Relaxed crystal structures

BeZrN2 (I-42d), relaxed in r2SCAN:
{"group": "I-42d", "cell": {"a": 4.438, "c": 9.248}, "sites": [["Be", "4a", 0, 0, 0], ["Zr", "4b", 0, 0, 0.5], ["N", "8d", 0.2055, 0.25, 0.125]]}

MgZrN2 (I-42d), relaxed in r2SCAN:
{"group": "I-42d", "cell": {"a": 4.842, "c": 9.759}, "sites": [["Mg", "4a", 0, 0, 0], ["Zr", "4b", 0, 0, 0.5], ["N", "8d", 0.259, 0.25, 0.125]]}

K2ZrWN4 (I-4), relaxed in r2SCAN:
{"group": "I-4", "cell": {"a": 5.867, "c": 8.663}, "sites": [["W", "2a", 0, 0, 0], ["Zr", "2c", 0, 0.5, 0.25], ["K", "2b", 0, 0, 0.5], ["K", "2d", 0, 0.5, 0.75], ["N", "8g", 0.1211, 0.2335, 0.1204]]}

Na2ZrWN4 (I-4), relaxed in r2SCAN:
{"group": "I-4", "cell": {"a": 5.341, "c": 8.907}, "sites": [["W", "2a", 0, 0, 0], ["Zr", "2c", 0, 0.5, 0.25], ["Na", "2b", 0, 0, 0.5], ["Na", "2d", 0, 0.5, 0.75], ["N", "8g", 0.1696, 0.2326, 0.1185]]}

Ca2ZrGeN4 (I-4), relaxed in r2SCAN:
{"group": "I-4", "cell": {"a": 5.501, "c": 7.853}, "sites": [["Ge", "2a", 0, 0, 0], ["Zr", "2c", 0, 0.5, 0.25], ["Ca", "2b", 0, 0, 0.5], ["Ca", "2d", 0, 0.5, 0.75], ["N", "8g", 0.1862, 0.2334, 0.1173]]}

Cs2ZrWN4 (I-4), relaxed in r2SCAN:
{"group": "I-4", "cell": {"a": 6.239, "c": 8.878}, "sites": [["W", "2a", 0, 0, 0], ["Zr", "2c", 0, 0.5, 0.25], ["Cs", "2b", 0, 0, 0.5], ["Cs", "2d", 0, 0.5, 0.75], ["N", "8g", 0.063, 0.2363, 0.1198]]}

Li2ZrWN4 (I-4), relaxed in r2SCAN:
{"group": "I-4", "cell": {"a": 4.787, "c": 9.281}, "sites": [["W", "2a", 0, 0, 0], ["Zr", "2c", 0, 0.5, 0.25], ["Li", "2b", 0, 0, 0.5], ["Li", "2d", 0, 0.5, 0.75], ["N", "8g", 0.2168, 0.2313, 0.1169]]}

SrZrN2 (I-42d), relaxed in r2SCAN:
{"group": "I-42d", "cell": {"a": 5.821, "c": 8.413}, "sites": [["Sr", "4a", 0, 0, 0], ["Zr", "4b", 0, 0, 0.5], ["N", "8d", 0.3197, 0.25, 0.125]]}

MgAl2ZrN4 (I-4), relaxed in r2SCAN:
{"group": "I-4", "cell": {"a": 4.652, "c": 9.002}, "sites": [["Zr", "2a", 0, 0, 0], ["Mg", "2c", 0, 0.5, 0.25], ["Al", "2b", 0, 0, 0.5], ["Al", "2d", 0, 0.5, 0.75], ["N", "8g", 0.2833, 0.2471, 0.1241]]}
